Relaxed point defects in Li2Nb4O11 (C2/c)

Each is one defect in a periodic cell, named by the atoms that it adds and removes. Nearby atoms may have rearranged, and its site needn't be the most stable one. Unless it was free, the lattice is the bulk crystal's, which may come from another functional.

One O vacancy (Li12Nb24O65, charge +2), loosely relaxed in HSE06:
101
Lattice="-5.484 9.2345 0.0069 -5.484 -9.2345 0.0069 -3.6682 0 12.1717" pbc="T T T"
Nb -2.768 -1.612 0.024
Nb -7.922 1.443 0.174
Li -4.61 -4.611 0.716
Li -10.053 -1.607 0.685
Li -4.463 1.528 0.74
O -6.675 -5.125 1.136
O -3.009 0.131 1.095
O -9.436 0.47 1.055
O -6.424 0.873 1.067
O -8.579 3.1 1.056
O -3.991 3.535 1.148
O -6.681 7.123 1.123
O -8.545 -3.013 1.168
O -4.022 -2.614 1.151
O -4.578 -4.641 2.658
O -10.043 -1.561 2.667
O -4.564 1.527 2.719
O -5.096 -6.967 2.97
Nb -6.423 -5.447 3.039
O -7.623 -0.826 3.015
Nb -9.974 0.452 2.965
Nb -2.865 0.45 3.044
O -6.432 2.985 2.985
Nb -8.388 3.51 3.022
Nb -4.504 3.563 3.02
O -5.171 5.337 3.046
O -6.407 9.168 3
O -7.667 -6.996 3.092
O -6.38 -3.138 3.098
Nb -4.438 -2.654 3.08
Nb -8.306 -2.613 3.058
O -5.068 -0.805 3.082
Nb -6.365 0.696 3.121
O -7.747 5.339 3.066
Nb -6.41 6.878 3.058
O -8.224 1.49 3.308
O -8.254 -4.631 3.423
O -2.755 -1.547 3.425
O -9.742 0.092 4.892
O -4.343 3.141 4.936
O -8.843 3.481 4.921
O -6.125 -5.195 4.98
O -4.248 -3.039 4.989
O -8.823 -2.597 4.953
O -3.361 0.461 4.974
O -6.246 0.964 5.023
O -6.146 7.203 4.971
Li -8.278 -4.723 5.387
Li -2.735 -1.549 5.403
Li -8.384 1.508 5.358
Nb -4.667 1.507 6.015
Nb -10.028 -1.511 6.058
Nb -10.062 4.577 6.093
Li -11.646 1.581 6.744
Li -6.367 -1.582 6.813
Li -6.383 4.689 6.79
O -8.417 -6.975 7.055
O -10.413 -3.076 7.22
O -8.486 -0.977 7.206
O -11.255 -0.355 7.218
O -5.751 2.614 7.246
O -8.509 5.14 7.224
O -5.864 -3.632 7.252
O -4.846 0.015 7.264
O -10.308 2.97 7.266
Nb -8.295 -6.898 8.849
O -6.366 -1.567 8.756
O -11.879 1.626 8.82
O -6.421 4.661 8.761
O -8.226 -9.071 9.057
O -9.663 -5.381 9.101
Nb -6.392 -3.611 9.122
Nb -10.244 -3.472 9.132
O -8.29 -3.009 9.098
Nb -8.174 -0.718 9.128
Nb -11.759 -0.409 9.071
Nb -8.255 5.482 9.133
O -6.901 7.003 9.085
Nb -4.7 -0.427 9.196
O -9.434 0.83 9.175
O -6.789 0.799 9.155
Nb -10.058 2.613 9.171
Nb -6.183 2.669 9.157
O -8.167 3.131 9.179
O -9.443 7.052 9.187
O -7.13 -5.351 9.276
O -10.067 -1.467 9.513
O -10.095 4.639 9.49
O -4.468 1.584 9.712
O -10.666 -3.516 11.048
O -6.131 -3.163 11.028
O -11.645 0.051 11.011
O -7.974 -1.028 11.052
O -5.188 -0.509 11.065
O -10.694 2.616 11.055
O -6.152 3.002 11.096
O -7.988 5.198 11.062
Li -9.979 -1.54 11.468
Li -10.132 4.719 11.469
Li -5.349 1.3 11.743
Nb -6.431 4.648 12.166

One O vacancy (Li12Nb24O65, charge +1, atomic moments summing to 0.9 μB), loosely relaxed in HSE06:
101
Lattice="-5.484 9.2345 0.0069 -5.484 -9.2345 0.0069 -3.6682 0 12.1717" pbc="T T T"
Nb -2.664 -1.64 0.094
Nb -7.91 1.441 0.177
Li -4.527 -4.59 0.696
Li -10.007 -1.581 0.717
Li -4.511 1.486 0.762
O -6.661 -5.17 1.07
O -4.003 -2.636 1.125
O -3.007 0.123 1.077
O -9.402 0.46 1.077
O -6.443 0.87 1.093
O -8.544 3.096 1.056
O -4.008 3.524 1.137
O -6.646 7.123 1.126
O -8.563 -3.012 1.165
O -4.564 -4.644 2.636
O -10.046 -1.558 2.674
O -4.561 1.514 2.72
O -5.102 -6.97 2.949
Nb -6.435 -5.437 2.885
O -7.676 -6.995 3.042
O -6.391 -3.158 3.029
Nb -2.858 0.442 3.034
Nb -9.966 0.46 2.987
O -6.414 2.972 3.027
Nb -8.372 3.523 3.042
Nb -4.48 3.544 3.019
O -6.401 9.164 3.017
Nb -8.312 -2.604 3.065
Nb -4.456 -2.641 3.063
O -7.632 -0.824 3.077
O -5.077 -0.821 3.057
O -7.709 5.32 3.087
O -5.147 5.323 3.061
Nb -6.361 0.716 3.221
Nb -6.378 6.872 3.162
O -8.239 -4.634 3.392
O -2.749 -1.565 3.385
O -8.225 1.505 3.363
O -8.828 -2.622 4.947
O -9.753 0.091 4.901
O -3.327 0.42 4.943
O -4.273 3.125 4.932
O -8.865 3.496 4.92
O -6.179 -5.185 4.961
O -4.296 -3.029 4.958
O -6.173 7.174 4.993
O -6.159 0.943 5.053
Li -8.26 -4.671 5.334
Li -2.778 -1.594 5.38
Li -8.451 1.556 5.374
Nb -4.724 -4.69 6.026
Nb -4.472 1.541 6.104
Nb -9.943 -1.485 6.15
Li -6.331 -1.465 6.83
Li -11.751 1.563 6.822
Li -6.331 4.695 6.758
O -8.382 -7.113 7.107
O -5.896 -3.623 7.247
O -10.398 -3.082 7.196
O -8.452 -0.969 7.188
O -11.258 -0.367 7.208
O -5.728 2.616 7.237
O -10.321 2.979 7.222
O -8.508 5.214 7.151
O -4.855 -0.025 7.263
O -6.439 4.676 8.716
O -6.381 -1.556 8.77
O -11.842 1.619 8.8
Nb -8.297 -6.849 9.017
Nb -8.296 5.466 8.983
O -8.232 -9.123 9.098
O -9.702 -5.323 9.126
Nb -6.397 -3.585 9.136
Nb -10.28 -3.46 9.146
O -8.299 -2.995 9.106
Nb -11.802 -0.415 9.077
Nb -6.19 2.682 9.123
O -8.17 3.156 9.101
O -6.909 6.983 9.071
Nb -8.161 -0.725 9.235
Nb -4.695 -0.416 9.188
O -9.38 0.844 9.155
O -6.775 0.803 9.17
Nb -10.077 2.584 9.16
O -9.481 7.034 9.155
O -7.134 -5.321 9.403
O -10.107 4.617 9.437
O -10.077 -1.45 9.502
O -4.49 1.595 9.756
O -6.1 -3.16 11.027
O -11.629 0.043 11.002
O -8.059 5.195 11.05
O -10.722 -3.48 11.056
O -7.993 -1.006 11.075
O -5.203 -0.514 11.061
O -10.614 2.614 11.06
O -6.202 3.034 11.072
Li -10.118 4.648 11.408
Li -10.007 -1.551 11.462
Li -5.434 1.307 11.698
Nb -6.573 4.689 12.081

Zr in place of one Nb atom (Li12Nb23O66Zr, charge +1), loosely relaxed in r2SCAN:
102
Lattice="-5.484 9.2345 0.0069 -5.484 -9.2345 0.0069 -3.6682 0 12.1717" pbc="T T T"
Nb -8.049 -4.765 0.035
Li -1.498 1.177 0.004
Li -4.64 6.865 0.326
Li -4.761 -5.898 0.607
Li -4.531 1.549 0.686
O -6.602 6.989 0.941
O -4.004 -2.517 1.034
O -2.994 0.193 1.028
O -6.625 -5.38 1.132
O -8.463 -3.088 1.125
O -6.406 0.971 1.086
O -3.965 3.503 1.137
O -5.713 -8.66 1.477
O -8.822 2.139 1.526
O -4.517 -4.738 2.469
O -9.985 -1.575 2.582
O -0.877 -0.039 2.642
O -4.524 1.566 2.71
Nb -6.389 6.833 2.806
Nb -4.355 -2.657 2.883
O -7.711 -0.692 2.869
O -7.8 5.345 2.931
O -6.305 -3.082 2.996
Nb -8.274 -2.604 2.969
O -4.965 -0.783 2.996
Zr -9.721 0.485 2.984
O -6.437 2.981 2.969
Nb -4.427 3.566 3.018
O -5.163 5.306 2.98
O -7.585 -6.998 3.108
Nb -2.923 0.482 3.073
Nb -6.297 -5.465 3.204
Nb -6.353 0.767 3.21
Nb -8.402 3.439 3.241
O -2.651 -1.507 3.294
O -8.2 -4.599 3.388
O -10.436 2.38 3.541
O -8.111 1.495 3.907
O -4.16 -2.918 4.902
O -8.816 -2.58 4.903
O -4.179 3.153 4.944
O -6.195 7.108 4.878
O -6.159 -4.967 5.044
O -10.016 0.105 4.988
O -3.094 0.456 4.992
O -5.826 0.799 5
O -8.678 3.718 5.062
Li -2.637 -1.537 5.311
Li -8.207 -4.524 5.389
Li -9.178 1.82 5.615
Nb -10.162 -1.558 5.917
Nb -4.495 -4.312 6.144
Nb -4.361 1.614 6.177
Li -6.232 -1.261 6.742
Li -11.989 1.558 6.808
Li -6.466 4.774 6.753
O -8.554 -0.935 7.132
O -10.29 2.983 7.106
O -5.769 -3.34 7.194
O -10.433 -3.11 7.216
O -11.413 -0.451 7.232
O -5.714 2.642 7.183
O -8.442 5.288 7.234
O -8.347 -7.128 7.271
O -4.717 -0.06 7.257
O -6.37 -1.424 8.755
O -6.391 4.607 8.753
O -11.852 1.616 8.901
O -6.88 -5.311 9.018
O -8.252 -2.97 9.023
Nb -8.265 -0.673 8.969
O -7.043 0.9 8.961
Nb -10.187 2.757 8.994
Nb -10.21 -3.488 9.112
Nb -6.342 -3.447 9.115
Nb -11.663 -0.403 9.097
Nb -6.267 2.6 9.071
O -9.492 -5.299 9.212
O -12.311 -2.281 9.197
Nb -4.556 -0.445 9.167
O -9.635 0.822 9.153
O -8.248 3.192 9.159
O -9.407 7.015 9.231
Nb -8.217 -6.829 9.336
O -13.616 0.124 9.31
Nb -8.16 5.451 9.276
O -10.071 4.716 9.425
O -4.567 1.583 9.512
O -10.044 -1.504 9.58
O -6.116 -3.116 10.981
O -7.994 -0.933 11.001
O -5.168 -0.416 11.026
O -6.181 2.921 11.045
O -10.65 -3.576 11.071
O -10.488 2.831 11.135
O -7.802 -6.935 11.201
O -11.606 -0.107 11.222
O -8.045 5.259 11.18
Li -10.084 4.796 11.444
Li -10.082 -1.578 11.557
Nb -6.513 -1.421 12.06
Nb -11.46 1.557 12.097

Zr in place of one Nb atom (Li12Nb23O66Zr, charge +3), loosely relaxed in r2SCAN:
102
Lattice="-5.484 9.2345 0.0069 -5.484 -9.2345 0.0069 -3.6682 0 12.1717" pbc="T T T"
O -4.433 -7.205 0.362
Li -4.617 7.419 0.547
Li -4.841 -4.411 0.622
Li -4.591 1.71 0.608
O -8.865 2.989 0.824
O -6.415 0.847 0.943
O -9.604 0.731 0.961
O -6.689 -5.136 1.107
O -4.062 -2.588 1.119
O -3.009 0.16 1.059
O -6.659 7.098 1.08
O -8.569 -3.009 1.152
O -4.011 3.607 1.175
O -4.579 -4.637 2.595
O -10.014 -1.412 2.55
O -4.59 1.597 2.668
O -6.503 3.113 2.841
O -7.572 -0.854 2.916
Nb -6.405 0.677 2.861
O -5.083 -6.901 3.008
Nb -6.471 -5.404 2.972
O -4.994 -0.758 3.039
O -0.973 -0.01 2.976
Nb -6.433 6.936 2.957
O -7.706 -6.955 3.119
O -6.387 -3.158 3.12
Nb -4.404 -2.655 3.08
Nb -8.339 -2.621 3.066
Nb -2.956 0.482 3.056
Nb -4.572 3.609 3.083
O -7.812 5.399 3.058
O -5.121 5.469 3.098
Nb -10.051 0.49 3.174
O -8.242 1.483 3.214
Nb -8.472 3.509 3.165
O -2.755 -1.516 3.448
O -8.274 -4.606 3.525
O -8.84 -2.321 4.913
O -6.265 0.975 4.911
O -4.408 3.155 4.95
O -6.099 -5.319 5.007
O -4.28 -3.077 4.99
O -9.875 0.348 5.044
O -3.341 0.487 4.989
O -8.75 3.445 4.984
O -6.155 7.318 4.971
Li -2.731 -1.513 5.442
Li -8.174 1.421 5.388
Li -8.081 -5.475 5.545
Nb -4.778 1.425 5.977
Nb -10.154 -1.59 6.141
Nb -4.726 -4.621 6.153
Li -11.063 1.398 6.277
Li -6.599 -1.706 6.707
Li -6.199 4.524 6.731
O -8.35 -6.923 7.044
O -8.43 -0.904 7.142
O -5.903 -3.575 7.203
O -10.393 -3.149 7.174
O -4.887 -0.01 7.238
O -5.752 2.603 7.235
O -8.477 5.138 7.158
O -11.212 -0.266 7.3
O -10.41 2.927 7.321
O -6.343 -1.566 8.732
O -6.36 4.633 8.755
O -8.187 -9.092 8.861
Nb -8.238 -6.882 8.852
O -8.259 -3.039 9.032
Nb -8.169 -0.712 9.027
Nb -8.215 5.46 9.014
O -12.339 -2.28 9.06
O -8.127 3.141 9.129
O -9.611 -5.417 9.153
O -7.04 -5.356 9.201
Nb -6.36 -3.568 9.206
Nb -10.212 -3.497 9.21
Nb -11.773 -0.443 9.155
Nb -4.668 -0.444 9.18
O -9.462 0.817 9.21
O -6.784 0.804 9.157
Nb -9.986 2.645 9.219
Nb -6.111 2.64 9.181
O -9.396 7.057 9.179
O -10.014 -1.508 9.41
O -10.057 4.692 9.412
O -11.913 1.609 9.643
O -4.407 1.549 9.735
O -7.989 -1.044 11.02
O -8.004 5.243 11.046
O -10.583 -3.529 11.084
O -6.122 -3.189 11.059
O -5.162 -0.521 11.061
O -11.587 -0.448 11.131
O -6.184 2.969 11.121
O -10.18 2.798 11.197
Li -10.031 -1.578 11.509
Li -9.963 4.765 11.461
Li -5.269 1.317 11.789
Zr -11.504 1.431 11.837
Nb -6.528 -1.508 12.172
Nb -6.543 4.645 12.151

Zr in place of one Nb atom (Li12Nb23O66Zr, charge +2, atomic moments summing to 0.8 μB), loosely relaxed in r2SCAN:
102
Lattice="-5.484 9.2345 0.0069 -5.484 -9.2345 0.0069 -3.6682 0 12.1717" pbc="T T T"
Nb -2.837 -1.469 0.025
O -3.988 -6.056 0.068
Zr -8.08 1.323 0.227
Li -5.072 -4.263 0.473
Li -10.077 -1.682 0.647
Li -4.42 1.535 0.688
O -6.263 0.641 0.938
O -9.701 0.229 0.958
O -4.057 -2.562 1.115
O -6.631 7.06 1.093
O -6.706 -5.188 1.166
O -8.538 -3.049 1.223
O -2.979 0.133 1.152
O -4.015 3.527 1.163
O -8.205 1.582 2.439
O -4.492 -4.716 2.508
O -10.017 -1.656 2.752
O -4.497 1.53 2.75
Nb -9.883 0.371 2.908
Nb -6.317 0.628 2.893
Nb -6.347 -5.48 3.04
O -6.46 2.987 2.969
Nb -4.533 3.566 3.04
Nb -6.426 6.867 2.964
O -6.338 9.145 2.973
O -6.332 -3.172 3.095
Nb -8.277 -2.675 3.137
Nb -4.367 -2.721 3.077
O -5.085 -0.859 3.108
O -7.727 -0.768 3.051
Nb -2.809 0.466 3.139
O -7.802 5.331 3.091
O -5.204 5.318 3.133
O -7.518 -7.039 3.166
O -10.391 2.288 3.153
Nb -8.421 3.454 3.295
O -2.729 -1.545 3.427
O -8.224 -4.684 3.461
O -9.609 0.088 4.859
O -6.324 0.99 4.915
O -6.032 -5.206 4.991
O -4.188 -3.119 4.965
O -8.766 -2.649 5.022
O -3.353 0.435 5.011
O -4.351 3.155 4.965
O -6.174 7.229 5.003
O -8.604 3.321 5.084
Li -2.755 -1.628 5.443
Li -8.404 -4.712 5.458
Li -8.169 1.037 5.84
Nb -10.125 -1.518 6.017
Nb -4.788 1.498 5.977
Nb -4.677 -4.626 6.255
Li -6.382 -1.552 6.79
Li -11.593 1.582 6.8
Li -6.427 4.601 6.754
O -8.477 -7.008 7.09
O -8.386 -0.808 7.124
O -5.85 -3.528 7.24
O -10.346 -3.07 7.221
O -11.179 -0.343 7.238
O -4.901 -0.02 7.232
O -5.833 2.593 7.22
O -8.448 5.181 7.197
O -10.309 2.999 7.321
O -6.396 4.653 8.741
O -6.36 -1.55 8.774
Nb -8.293 -6.868 8.891
O -11.862 1.623 8.857
Nb -8.197 -0.694 9.021
O -8.206 -9.084 9.092
O -9.627 -5.36 9.131
O -8.267 -2.98 9.068
O -12.327 -2.258 9.107
Nb -11.731 -0.403 9.146
O -6.857 0.817 9.122
Nb -8.226 5.473 9.105
O -7.04 -5.324 9.186
Nb -10.229 -3.462 9.165
Nb -6.365 -3.548 9.237
Nb -4.686 -0.426 9.177
Nb -6.232 2.668 9.187
O -8.198 3.168 9.224
O -9.428 7.042 9.167
O -9.488 0.842 9.275
Nb -10.14 2.643 9.357
O -10.021 -1.472 9.527
O -10.071 4.68 9.51
O -4.521 1.572 9.64
O -10.588 -3.596 11.105
O -6.136 -3.17 11.088
O -7.938 -0.943 11.053
O -5.16 -0.486 11.068
O -11.575 -0.136 11.066
O -6.161 2.962 11.125
O -7.996 5.247 11.102
O -10.619 2.698 11.22
O -7.943 -6.937 11.267
Li -10.025 4.811 11.524
Li -9.866 -1.036 11.58
Li -5.017 1.397 11.651
Nb -6.465 4.657 12.171

Zr in place of one Nb atom (Li12Nb23O66Zr, atomic moments summing to 0.9 μB), loosely relaxed in r2SCAN:
102
Lattice="-5.484 9.2345 0.0069 -5.484 -9.2345 0.0069 -3.6682 0 12.1717" pbc="T T T"
Nb -2.674 -1.63 0.022
Nb -8.161 1.463 0.067
Li -10.029 -1.607 0.645
Li -4.544 -4.728 0.726
Li -4.636 1.375 0.654
O -9.474 0.378 0.96
O -6.656 -5.09 1.143
O -8.542 -2.994 1.138
O -3.965 -2.717 1.14
O -3.095 0.063 1.097
O -6.615 0.976 1.112
O -8.511 3.137 1.143
O -4.01 3.548 1.087
O -6.636 7.173 1.138
O -10.079 -1.576 2.635
O -4.56 -4.725 2.721
O -4.592 1.487 2.653
O -5.326 -7.017 2.859
Nb -4.453 -2.659 3.039
Nb -8.362 -2.635 3.039
O -5.075 -0.826 3.029
Zr -9.856 0.398 2.983
Nb -2.93 0.415 3.006
O -6.332 3.014 3.037
Nb -4.352 3.476 2.957
Nb -8.239 3.55 3.045
O -7.642 5.348 3.046
O -6.439 -9.042 3.083
O -6.395 -3.129 3.079
O -7.715 -0.797 3.057
O -2.398 2.366 3.066
O -5.042 5.325 3.088
Nb -6.332 6.808 3.124
Nb -6.463 -5.391 3.154
Nb -6.4 0.711 3.151
O -2.693 -1.546 3.353
O -8.24 1.571 3.394
O -8.259 -4.587 3.565
O -4.167 -3.019 4.93
O -8.889 -2.52 4.935
O -3.384 0.416 4.947
O -6.025 -5.239 4.982
O -6.202 0.945 5.013
O -4.356 3.153 4.993
O -8.737 3.523 4.957
O -6.171 7.216 4.978
O -9.726 0.186 5.052
Li -2.722 -1.556 5.375
Li -8.265 1.578 5.418
Li -9.081 -4.338 5.597
Nb -9.986 -1.356 6.114
Nb -4.479 1.578 6.103
Nb -9.956 4.599 6.138
Li -6.364 -1.456 6.779
Li -11.866 1.657 6.791
Li -6.477 4.632 6.802
O -10.313 -3.253 7.118
O -8.463 -7.191 7.201
O -5.76 -3.484 7.166
O -8.447 -1.012 7.21
O -11.358 -0.42 7.196
O -4.904 -0.077 7.239
O -5.852 2.618 7.216
O -10.321 2.994 7.219
O -8.41 5.137 7.201
O -6.398 -1.539 8.772
O -11.875 1.564 8.768
O -6.395 4.631 8.79
O -6.945 -5.33 9.025
Nb -10.152 -3.537 9.026
O -9.539 -5.37 9.133
Nb -6.251 -3.547 9.059
O -8.216 -3.037 9.132
Nb -11.777 -0.446 9.115
Nb -4.699 -0.447 9.13
O -9.511 0.779 9.139
Nb -6.271 2.617 9.101
O -6.951 6.975 9.062
O -8.231 -9.171 9.205
Nb -8.215 -6.874 9.224
Nb -8.207 -0.748 9.224
O -6.923 0.79 9.152
Nb -10.148 2.588 9.178
O -8.212 3.119 9.186
Nb -8.219 5.442 9.201
O -9.536 6.959 9.161
O -10.075 -1.552 9.427
O -4.584 1.547 9.543
O -10.062 4.62 9.485
O -10.649 -3.505 11.01
O -6.084 -3.174 11.027
O -11.492 -0.076 11.012
O -7.927 -7.053 11.074
O -8.048 -1.04 11.109
O -5.208 -0.463 11.06
O -10.613 2.634 11.05
O -6.071 2.999 11.069
O -8.006 5.2 11.095
Li -10.071 -1.561 11.439
Li -4.789 1.48 11.522
Li -10.041 4.584 11.483
Nb -11.775 -4.606 12.142
